Relaxed structures: Fm-3m Al(111) on F-43m TiPtGe(110)

11 cells of Al(111) on 3 of TiPtGe(110), with [2-31] along [1-1-2]; the film is strained by +2.9% and −3.5% in the plane and +0.6% along its normal. The learned potential PET-MAD placed the film on the substrate, for up to three pairs of terminations. DFT then relaxed up to 6 Å on each side of the interface, with the rest of the substrate held and the rest of the film rigid, and the same atoms of each slab alone.

The interface (Al66Ge33Pt33Ti33), relaxed in r2SCAN+rVV10:
165
Lattice="4.1981 5.937 0 -8.3962 5.937 0 0 0 48" pbc="T T F"
Ge -4.197 2.986 6.622
Ge 0.001 2.986 6.622
Ge -4.197 8.923 6.622
Ti -4.196 5.911 6.714
Ti 0.002 5.911 6.714
Ti -4.196 11.848 6.714
Pt -2.098 4.435 6.787
Pt 2.1 4.435 6.787
Pt -2.098 10.372 6.787
Ti -2.098 2.956 8.743
Ti -6.296 8.893 8.743
Ti -2.098 8.893 8.743
Pt -0.002 1.472 8.779
Ge -6.296 5.959 8.782
Ge -2.098 5.959 8.782
Ge 2.1 5.959 8.782
Pt -4.2 7.409 8.779
Pt -0.002 7.409 8.779
Pt -6.299 4.459 10.848
Pt -2.101 4.459 10.848
Pt 2.098 4.459 10.848
Ti 0.001 0.004 10.863
Ge -4.198 2.973 10.863
Ge 0 2.973 10.863
Ti -4.197 5.941 10.863
Ti 0.001 5.941 10.863
Ge -4.198 8.91 10.863
Pt 0 1.484 12.947
Ti -2.099 2.969 12.947
Ti 2.099 2.969 12.947
Ge -6.297 5.937 12.947
Ge -2.099 5.937 12.947
Ge 2.099 5.937 12.947
Pt -4.198 7.421 12.947
Pt 0 7.421 12.947
Ti -2.099 8.905 12.947
Ti 0 0 15.046
Ge -4.198 2.969 15.046
Ge 0 2.969 15.046
Pt -6.297 4.453 15.046
Pt -2.099 4.453 15.046
Pt 2.099 4.453 15.046
Ti -4.198 5.937 15.046
Ti 0 5.937 15.046
Ge -4.198 8.905 15.046
Pt 0 1.484 17.145
Ti -2.099 2.969 17.145
Ti 2.099 2.969 17.145
Ge -6.297 5.937 17.145
Ge -2.099 5.937 17.145
Ge 2.099 5.937 17.145
Pt -4.198 7.421 17.145
Pt 0 7.421 17.145
Ti -2.099 8.905 17.145
Ti 0 0 19.244
Ge -4.198 2.969 19.244
Ge 0 2.969 19.244
Pt -6.297 4.453 19.244
Pt -2.099 4.453 19.244
Pt 2.099 4.453 19.244
Ti -4.198 5.937 19.244
Ti 0 5.937 19.244
Ge -4.198 8.905 19.244
Pt 0 1.484 21.343
Ti -2.099 2.969 21.343
Ti 2.099 2.969 21.343
Ge -6.297 5.937 21.343
Ge -2.099 5.937 21.343
Ge 2.099 5.937 21.343
Pt -4.198 7.421 21.343
Pt 0 7.421 21.343
Ti -2.099 8.905 21.343
Ge -0.002 2.983 23.418
Pt -6.294 4.455 23.449
Pt 2.1 4.454 23.439
Ti -4.196 5.93 23.436
Ti -0.008 5.93 23.437
Ge -4.191 8.915 23.422
Ge -0.004 8.907 23.434
Ti -4.198 11.869 23.424
Pt -2.103 4.449 23.459
Pt -0.001 1.488 25.462
Ge -6.284 5.948 25.547
Ge 2.099 5.937 25.526
Pt -4.178 7.421 25.48
Pt -0.02 7.407 25.501
Ti -6.281 8.904 25.52
Ti -2.114 2.954 25.554
Ge -2.112 5.888 25.597
Ti -2.092 8.939 25.559
Ge -4.14 8.918 27.53
Ti -0.012 0.116 27.646
Ge 0.064 2.893 27.586
Pt 2.153 4.455 27.634
Ti -0.01 5.883 27.59
Ge -0.086 8.806 27.626
Pt -6.292 4.567 27.71
Ti -4.151 6.064 27.694
Pt -2.093 4.341 27.757
Al -2.649 2.698 29.767
Al 2.239 3.193 29.835
Al 1.917 5.955 29.763
Al -5.93 6.424 29.753
Al -3.548 7.931 29.842
Al -0.048 1.607 29.932
Al -0.423 4.364 29.92
Al -0.716 7.095 29.905
Al -5.34 3.802 29.955
Al -2.968 5.403 30.001
Al -3.814 10.68 29.965
Al 1.229 4.47 32.14
Al -4.529 9.296 32.148
Al -1.092 2.857 32.165
Al -3.752 3.925 32.165
Al -6.424 5.029 32.173
Al -1.455 5.561 32.209
Al 3.461 6.068 32.201
Al -4.166 6.634 32.214
Al 0.834 7.172 32.175
Al -6.824 7.697 32.182
Al -1.873 8.259 32.16
Al -1.753 1.362 34.467
Al 0.537 2.981 34.467
Al -2.134 4.06 34.467
Al 2.827 4.6 34.467
Al -4.806 5.14 34.467
Al 0.156 5.679 34.467
Al -7.477 6.219 34.467
Al -2.516 6.759 34.467
Al -5.187 7.838 34.467
Al -0.226 8.378 34.467
Al -2.897 9.457 34.467
Al -0.099 1.542 36.777
Al -2.77 2.621 36.777
Al 2.191 3.161 36.777
Al -0.481 4.24 36.777
Al -3.152 5.32 36.777
Al 1.809 5.859 36.777
Al -5.824 6.399 36.777
Al -0.862 6.939 36.777
Al -3.534 8.018 36.777
Al -1.244 9.637 36.777
Al -3.915 10.717 36.777
Al -1.155 2.779 39.078
Al -3.826 3.859 39.078
Al 1.135 4.399 39.078
Al -6.498 4.938 39.078
Al -1.537 5.478 39.078
Al 3.425 6.018 39.078
Al -4.208 6.557 39.078
Al 0.753 7.097 39.078
Al -6.88 7.637 39.078
Al -1.918 8.177 39.078
Al -4.59 9.256 39.078
Al -1.805 1.331 41.404
Al 0.485 2.95 41.404
Al -2.187 4.03 41.404
Al 2.775 4.57 41.404
Al -4.858 5.109 41.404
Al 0.103 5.649 41.404
Al -7.53 6.189 41.404
Al -2.568 6.728 41.404
Al -5.24 7.808 41.404
Al -0.279 8.348 41.404
Al -2.95 9.427 41.404

The strained slab of Fm-3m Al(111) alone (Al66), relaxed in r2SCAN+rVV10:
66
Lattice="4.1981 5.937 0 -8.3962 5.937 0 0 0 25.6" pbc="T T F"
Al -0.016 1.647 7.049
Al -2.687 2.726 7.049
Al 2.274 3.266 7.049
Al -5.359 3.806 7.049
Al -0.397 4.346 7.049
Al -3.069 5.425 7.049
Al 1.893 5.965 7.049
Al -5.74 6.505 7.049
Al -0.779 7.044 7.049
Al -3.45 8.124 7.049
Al -3.832 10.822 7.049
Al -1.087 2.886 9.367
Al -3.758 3.966 9.367
Al 1.203 4.506 9.367
Al -6.43 5.045 9.367
Al -1.468 5.585 9.367
Al 3.493 6.125 9.367
Al -4.14 6.664 9.367
Al 0.821 7.204 9.367
Al -6.811 7.744 9.367
Al -1.85 8.284 9.367
Al -4.522 9.363 9.367
Al -1.746 1.413 11.645
Al 0.544 3.033 11.645
Al -2.127 4.112 11.645
Al 2.834 4.652 11.645
Al -4.799 5.192 11.645
Al 0.163 5.731 11.645
Al -7.47 6.271 11.645
Al -2.509 6.811 11.645
Al -5.18 7.89 11.645
Al -0.219 8.43 11.645
Al -2.89 9.509 11.645
Al -0.092 1.593 13.955
Al -2.763 2.673 13.955
Al 2.198 3.213 13.955
Al -0.473 4.292 13.955
Al -3.145 5.372 13.955
Al 1.816 5.911 13.955
Al -5.816 6.451 13.955
Al -0.855 6.991 13.955
Al -3.527 8.07 13.955
Al -1.237 9.689 13.955
Al -3.908 10.769 13.955
Al -1.148 2.831 16.256
Al -3.819 3.911 16.256
Al 1.142 4.45 16.256
Al -6.491 4.99 16.256
Al -1.529 5.53 16.256
Al 3.432 6.07 16.256
Al -4.201 6.609 16.256
Al 0.76 7.149 16.256
Al -6.872 7.689 16.256
Al -1.911 8.229 16.256
Al -4.583 9.308 16.256
Al -1.798 1.383 18.582
Al 0.492 3.002 18.582
Al -2.18 4.082 18.582
Al 2.782 4.621 18.582
Al -4.851 5.161 18.582
Al 0.11 5.701 18.582
Al -7.523 6.24 18.582
Al -2.561 6.78 18.582
Al -5.233 7.86 18.582
Al -0.272 8.399 18.582
Al -2.943 9.479 18.582
